Relaxed structures from a DFT study of an O vacancy in amorphous In-Ga oxide (In:Ga = 2:1)

They can include metastable forms and reference structures, such as a clean host or a free molecule. Learned potentials proposed many of the starting structures, and made any amorphous part.

A periodic cell (Ga24In48O107), relaxed in HSE06:
179
Lattice="13.1454 0 0 0 13.1454 0 0 0 13.1454" pbc="T T T"
Ga 4.865 2.73 0.068
In 7.666 0.597 0.208
Ga 10.796 2.543 0.208
O 11.899 5.902 0.303
O 9.708 7.944 0.445
O 4.66 6.573 0.458
O 11.113 10.838 0.575
O 3.284 11.753 0.603
In 12.205 12.679 0.682
O 2.27 8.69 0.774
In 8.993 11.203 0.802
O 7.085 5.332 0.884
O 1.5 5.684 0.876
O 7.3 9.831 0.885
O 5.825 12.708 0.865
O 0.675 0.928 1.004
O 3.786 1.266 1.002
O 6.423 2.279 1.028
O 9.088 2.023 1.063
In 7.813 7.436 1.11
O 3.886 3.945 1.251
In 13.067 4.449 1.409
In 5.371 10.758 1.37
Ga 12.409 9.758 1.626
In 10.84 6.79 1.844
O 0.846 10.907 1.753
In 2.349 13.093 1.941
O 11.474 3.031 1.965
In 7.89 3.722 2.018
O 12.741 7.932 2.067
In 5.306 5.68 2.286
In 5.372 1.032 2.514
O 4.305 9.409 2.469
O 11.436 0.085 2.592
O 9.293 5.401 2.557
In 9.283 0.787 2.771
O 1.166 3.347 2.844
Ga 2.955 3.717 2.809
O 6.665 7.303 2.786
In 2.263 9.566 2.765
In 12.898 1.698 2.908
O 9.201 11.658 2.908
O 12.175 5.516 3.153
O 6.268 4.127 3.282
O 9.897 8.006 3.261
O 11.732 10.2 3.349
O 7.145 0.757 3.542
O 3.919 12.831 3.496
O 3.661 5.234 3.611
O 6.149 11.043 3.586
O 1.282 0.445 3.708
O 8.982 2.773 3.674
Ga 0.231 6.889 3.687
O 3.986 2.422 3.784
In 10.58 4.115 3.788
O 1.822 7.901 3.88
Ga 10.925 11.815 3.925
In 5.635 8.8 4.046
In 8.502 6.856 4.301
O 1.501 10.627 4.513
In 8.031 10.919 4.519
O 12.053 2.64 4.639
Ga 10.833 8.95 4.553
Ga 4.713 11.6 4.659
O 9.706 0.276 4.77
O 1.236 5.676 4.835
O 7.602 8.824 4.846
Ga 0.818 12.25 4.929
In 5.207 3.814 5.003
Ga 2.948 6.537 5.002
O 4.712 7.21 4.952
O 12.394 7.838 5.065
In 8.015 1.644 5.237
In 3.224 1.179 5.297
O 4.279 9.963 5.288
O 10.099 10.607 5.269
O 12.18 12.457 5.301
In 0.402 3.918 5.433
O 9.834 5.31 5.387
O 7.173 5.867 5.498
In 0.994 9.027 5.751
In 11.177 1.118 6.013
O 9.867 8.015 6.01
O 6.867 3.14 6.162
O 4.447 12.666 6.178
O 1.894 2.766 6.29
O 4.146 5.192 6.301
O 1.789 13.056 6.334
Ga 5.686 6.438 6.418
In 11.28 6.528 6.458
O 2.443 7.741 6.506
O 7.367 10.858 6.494
O 4.5 2.322 6.586
O 9.605 2.472 6.717
In 8.252 4.573 6.8
O 12.287 4.767 6.824
O 7.341 0.644 7
In 8.212 8.962 7.017
O 12.612 9.957 7.012
O 5.889 8.131 7.232
In 3.95 9.099 7.16
In 10.875 11.135 7.18
O 12.415 1.921 7.464
O 2.121 10.417 7.478
Ga 3.13 12.023 7.46
In 3.269 3.891 7.65
O 10.302 13.072 7.666
Ga 6.058 2.07 7.751
In 6.344 12.072 7.757
In 1.126 1.35 7.891
O 6.481 5.449 7.935
Ga 8.943 1.254 8.059
In 11.271 3.534 8.219
O 9.489 10.158 8.35
O 4.569 11.045 8.267
O 9.558 4.808 8.407
O 11.254 7.011 8.505
Ga 0.601 10.035 8.485
O 8.222 7.615 8.687
O 2.529 0.029 8.829
O 7.624 2.442 8.786
O 5.423 0.66 9.001
O 4.864 3.276 8.992
O 2.19 5.332 8.96
O 2.148 2.718 9.086
Ga 9.571 6.494 9.159
In 6.162 7.663 9.242
O 0.711 8.362 9.245
O 3.894 8.49 9.209
O 10.123 1.996 9.487
Ga 5.94 4.663 9.507
O 7.6 12.145 9.523
O 12.985 11.219 9.604
In 2.415 7.212 9.745
O 12.488 4.026 9.863
Ga 12.305 7.578 9.895
Ga 8.992 10.961 9.923
Ga 1.173 4.162 9.966
O 6.291 9.561 10.044
In 3.768 1.661 10.076
O 0.104 1.027 10.35
O 5.238 6.208 10.325
In 4.363 10.363 10.314
Ga 6.427 0.14 10.528
In 11.238 0.59 10.492
In 1.359 12.421 10.481
In 8.551 2.936 10.653
O 7.303 4.527 10.723
O 10.45 11.861 10.679
O 11.184 8.726 10.813
O 9.957 6.385 10.949
O 2.43 10.662 10.96
O 13.123 6.426 11.077
O 5.238 12.057 11.347
O 7.763 1.102 11.383
O 8.835 9.81 11.438
In 11.9 10.521 11.469
O 2.575 0.641 11.622
O 1.894 3.699 11.602
In 11.559 4.957 11.58
Ga 9.645 8.058 11.738
O 5.052 1.453 11.76
O 2.65 7.08 11.819
O 9.994 3.592 12.037
O 4.77 4.139 12.008
In 6.838 9.446 11.991
In 0.885 1.915 12.184
In 6.25 5.658 12.159
O 7.43 7.461 12.164
O 0.193 11.909 12.244
O 11.183 0.876 12.604
O 4.788 9.49 12.575
In 3.048 5.103 12.739
Ga 4.247 13.087 12.684
O 12.576 3.301 12.786
O 13.04 9.248 12.854
In 1.716 10.492 12.922
In 0.534 7.269 13.056
Ga 3.754 8.052 13.062

A periodic cell (Ga24In48O107), relaxed in r2SCAN:
179
Lattice="13.1454 0 0 0 13.1454 0 0 0 13.1454" pbc="T T T"
Ga 10.675 2.593 0.143
In 7.405 0.757 0.198
O 11.865 6.09 0.235
O 3.153 11.913 0.326
Ga 4.744 2.808 0.433
Ga 3.892 8.263 0.37
O 4.658 6.607 0.505
O 9.664 8.153 0.464
In 11.963 12.685 0.514
O 11.285 10.658 0.693
O 8.959 12.598 0.678
O 6.936 5.11 0.843
O 2.22 8.805 0.886
O 7.208 9.967 0.916
O 5.641 12.835 0.879
O 0.499 0.892 0.961
O 8.984 2.111 0.975
In 9.191 10.547 1.05
O 1.408 5.82 1.059
In 8 6.945 1.077
O 6.28 2.258 1.31
In 12.971 4.516 1.38
O 3.407 1.637 1.491
O 3.842 4.214 1.539
In 5.336 10.88 1.489
O 0.886 10.998 1.739
O 11.38 3.063 1.911
In 10.91 6.983 1.853
In 2.164 12.957 1.862
O 12.779 8.083 2.024
Ga 12.508 9.934 1.952
In 7.818 3.635 2.071
O 4.474 9.07 2.14
O 9.254 5.56 2.386
In 5.288 5.734 2.366
In 9.306 0.542 2.531
Ga 2.793 3.078 2.547
O 11.426 13.13 2.557
In 5.389 0.854 2.843
In 12.801 1.641 2.835
O 1 3.318 2.756
O 6.863 7.219 2.76
In 2.449 9.755 2.839
O 9.313 11.32 3.042
O 3.579 11.637 2.955
O 12.149 5.607 3.111
O 6.167 4.136 3.334
O 9.95 8.133 3.305
O 7.389 0.439 3.473
O 8.967 2.771 3.636
Ga 0.29 6.943 3.594
O 6.081 10.912 3.604
O 1.318 0.497 3.708
In 10.583 4.096 3.698
O 11.888 10.252 3.654
O 1.793 8.053 3.882
In 5.659 8.597 3.916
O 4.464 6.769 4.074
Ga 10.895 11.815 4.11
O 3.485 2.994 4.215
In 8.529 6.876 4.296
In 7.968 10.85 4.536
O 12.076 2.655 4.595
O 1.406 5.648 4.568
O 1.512 10.709 4.591
Ga 4.518 11.395 4.566
O 9.848 0.255 4.715
Ga 10.866 8.968 4.693
O 7.554 8.734 4.907
Ga 2.873 6.722 5.001
Ga 0.846 12.338 4.977
In 8.099 1.509 5.133
In 5.242 3.77 5.099
O 12.433 7.782 5.055
O 4.229 9.658 5.139
In 0.53 3.906 5.291
O 9.845 5.294 5.277
In 3.195 1.307 5.41
O 12.21 12.454 5.436
O 7.147 5.809 5.463
O 10.082 10.572 5.476
In 0.953 9.087 5.734
In 11.259 1.159 6.005
O 9.885 7.934 6.036
O 4.286 12.567 5.974
O 6.93 3.002 6.082
O 4.187 5.292 6.292
O 1.745 0.027 6.381
In 11.331 6.471 6.429
O 1.869 2.852 6.473
O 2.452 7.754 6.489
O 7.317 10.766 6.51
Ga 5.798 6.249 6.599
O 4.525 2.384 6.713
O 9.652 2.483 6.677
In 8.341 4.439 6.694
O 12.4 4.758 6.723
O 7.52 0.574 6.963
In 8.338 8.993 7.039
O 12.604 9.845 7.068
O 5.731 7.971 7.182
In 3.926 9.137 7.184
In 10.993 11.17 7.32
O 2.123 10.42 7.426
O 12.413 1.945 7.497
Ga 3.09 12.069 7.452
Ga 6.082 2.019 7.745
In 3.236 3.978 7.747
In 6.405 12.056 7.752
O 6.634 5.245 7.922
O 10.431 13.115 7.894
Ga 8.964 1.308 8.043
In 1.132 1.437 8.073
In 11.314 3.582 8.172
O 4.577 11.033 8.187
O 9.609 4.864 8.31
O 9.55 10.145 8.423
O 11.291 6.994 8.489
Ga 0.652 10.058 8.496
O 8.165 7.608 8.65
O 7.607 2.534 8.732
O 2.516 0.018 8.814
O 5.543 0.578 8.833
O 2.195 5.477 9.008
Ga 9.575 6.534 9.108
O 2.051 2.918 9.225
O 4.774 3.336 9.169
In 6.11 7.754 9.271
O 0.772 8.401 9.27
O 3.945 8.538 9.251
O 10.077 2.072 9.471
Ga 6.016 4.624 9.499
O 12.937 11.328 9.459
O 7.673 12.122 9.526
O 12.407 4.036 9.88
In 2.475 7.296 9.925
Ga 12.379 7.565 9.855
Ga 1.052 4.431 10.043
Ga 8.995 10.918 9.999
In 11.234 0.481 10.132
O 6.354 9.616 10.103
O 0.077 1.051 10.172
O 5.218 6.181 10.248
In 4.388 10.415 10.319
Ga 6.453 0.137 10.381
In 1.407 12.52 10.461
In 8.537 2.946 10.662
O 11.176 8.69 10.725
In 3.542 2.572 10.765
O 2.412 10.72 10.819
O 10.453 11.827 10.751
O 7.207 4.464 10.852
O 9.86 6.414 10.932
O 0.062 6.317 10.966
O 5.224 12.179 11.246
In 12.005 10.495 11.298
O 7.614 1.166 11.354
O 8.82 9.781 11.509
In 11.477 5.032 11.557
O 2.454 0.866 11.659
O 1.854 3.789 11.668
Ga 9.684 8.099 11.715
O 9.895 3.72 12.041
O 2.617 7.155 11.979
O 4.909 1.596 12.115
In 0.568 1.898 12.139
In 6.807 9.379 12.11
O 4.543 4.107 12.163
In 6.075 5.668 12.157
O 7.373 7.371 12.24
O 0.152 11.964 12.17
O 0.133 9.208 12.34
O 11.34 1.066 12.38
O 4.731 9.582 12.52
Ga 4.165 13.096 12.497
O 12.492 3.464 12.755
In 1.703 10.491 12.817
In 2.942 5.261 12.925
In 0.585 7.362 13.041

A periodic cell (Ga24In48O107), relaxed in HSE06:
179
Lattice="13.1454 0 0 0 13.1454 0 0 0 13.1454" pbc="T T T"
In 7.321 0.81 0.203
Ga 10.631 2.6 0.189
O 11.823 6.061 0.237
O 3.128 11.947 0.335
Ga 4.695 2.82 0.476
O 4.625 6.62 0.506
O 9.642 8.124 0.45
Ga 3.944 8.308 0.46
In 12.052 12.67 0.562
O 11.242 10.689 0.704
O 8.799 12.607 0.714
O 0.524 0.927 0.936
O 6.91 5.097 0.864
O 2.255 8.842 0.879
O 7.233 9.948 0.925
O 5.61 12.841 0.947
O 8.929 2.137 1.014
O 1.364 5.828 1.005
In 7.981 6.928 1.084
In 9.174 10.597 1.07
O 6.228 2.273 1.356
In 12.943 4.531 1.369
O 3.392 1.682 1.542
O 3.805 4.244 1.548
In 5.4 10.879 1.522
O 0.858 11.011 1.72
In 10.88 6.981 1.84
In 2.189 12.995 1.848
O 11.358 3.083 1.923
Ga 12.49 9.918 1.906
O 12.743 8.075 2.015
In 7.779 3.638 2.12
O 4.491 9.098 2.189
O 9.227 5.595 2.391
In 5.262 5.726 2.358
O 11.415 0.013 2.528
In 9.271 0.522 2.506
Ga 2.777 3.129 2.602
O 0.978 3.341 2.72
In 12.787 1.672 2.825
O 6.838 7.204 2.759
In 2.428 9.806 2.813
In 5.37 0.854 2.855
O 3.599 11.638 2.994
O 12.117 5.623 3.099
O 9.299 11.341 3.058
O 9.94 8.136 3.303
O 6.131 4.155 3.356
O 7.367 0.549 3.454
O 1.27 0.499 3.605
Ga 0.242 6.978 3.571
O 11.878 10.264 3.612
O 6.124 10.907 3.625
O 8.95 2.868 3.683
In 10.597 4.114 3.717
O 1.755 8.104 3.839
In 5.66 8.545 3.938
O 4.422 6.75 4.055
Ga 10.922 11.847 4.083
O 3.428 3.101 4.28
In 8.534 6.871 4.29
O 1.368 5.695 4.527
O 9.868 0.309 4.644
O 12.101 2.686 4.598
O 1.525 10.733 4.579
In 8.003 10.776 4.557
Ga 4.557 11.314 4.582
Ga 10.869 8.986 4.665
Ga 2.81 6.813 4.91
O 7.544 8.702 4.918
Ga 0.903 12.392 4.919
In 8.127 1.535 5.119
In 5.239 3.804 5.128
O 12.427 7.813 5.054
In 3.534 1.19 5.22
O 4.267 9.595 5.17
In 0.544 3.954 5.3
O 9.859 5.324 5.281
O 10.113 10.598 5.443
O 12.27 12.508 5.369
O 7.179 5.823 5.49
In 0.934 9.134 5.713
In 11.273 1.157 5.991
O 9.896 7.966 6.028
O 6.948 3.016 6.074
O 4.481 12.428 6.051
O 1.97 0.089 6.21
O 4.284 5.263 6.376
In 11.326 6.492 6.424
O 2.417 7.775 6.443
O 1.867 2.985 6.51
O 7.377 10.736 6.534
O 4.558 2.329 6.7
O 9.677 2.494 6.684
In 8.382 4.426 6.681
O 12.372 4.77 6.71
Ga 5.862 6.227 6.669
O 7.493 0.573 6.916
In 8.363 8.965 7.073
O 12.611 9.904 7.056
O 5.715 7.945 7.234
In 3.907 9.095 7.212
In 10.965 11.17 7.303
O 2.127 10.417 7.396
Ga 3.129 12.043 7.429
O 12.451 1.902 7.502
Ga 6.139 1.954 7.688
In 3.268 3.969 7.749
In 6.364 12.03 7.688
O 10.368 13.102 7.668
In 1.234 1.469 7.883
Ga 8.992 1.257 8.007
O 6.731 5.223 7.96
In 11.344 3.549 8.154
O 4.564 10.991 8.236
O 9.635 4.83 8.32
O 9.581 10.122 8.428
O 11.25 7.017 8.468
Ga 0.661 10.066 8.482
O 7.631 2.457 8.727
O 8.156 7.597 8.665
O 2.395 13.109 8.728
O 5.555 0.545 8.81
O 2.181 5.429 9.019
Ga 9.559 6.501 9.108
O 2.089 2.838 9.224
O 4.773 3.344 9.177
O 0.744 8.4 9.249
In 6.098 7.746 9.301
O 3.898 8.506 9.271
O 10.085 1.986 9.472
Ga 6.052 4.593 9.501
O 12.98 11.304 9.493
O 7.664 12.069 9.481
Ga 12.335 7.578 9.83
O 12.418 4.052 9.857
In 2.415 7.261 9.9
Ga 1.079 4.304 9.993
Ga 9.008 10.908 9.986
O 6.303 9.577 10.155
Ga 6.474 0.083 10.346
O 5.269 6.147 10.252
In 4.373 10.398 10.345
In 11.21 0.566 10.43
O 0.041 1.081 10.352
In 1.376 12.558 10.448
In 8.533 2.886 10.64
O 11.184 8.719 10.73
O 10.47 11.826 10.711
In 3.595 2.574 10.771
O 7.185 4.372 10.891
O 9.866 6.424 10.926
O 2.426 10.777 10.854
O 13.112 6.368 10.985
In 12.025 10.507 11.286
O 5.226 12.18 11.25
O 7.598 1.122 11.355
O 8.803 9.756 11.478
O 2.515 0.855 11.622
In 11.477 5.01 11.552
O 1.866 3.764 11.656
Ga 9.713 8.106 11.716
O 2.541 7.122 11.934
O 9.915 3.662 11.994
In 6.818 9.35 12.132
O 4.913 1.603 12.175
In 0.672 1.949 12.188
O 4.513 4.11 12.193
In 6.073 5.628 12.167
O 0.147 11.962 12.174
O 7.318 7.341 12.278
O 0.088 9.242 12.444
O 11.182 1.001 12.533
Ga 4.142 13.093 12.466
O 4.766 9.612 12.589
O 12.479 3.433 12.763
In 1.704 10.501 12.818
In 2.926 5.292 12.918
In 0.543 7.342 12.968
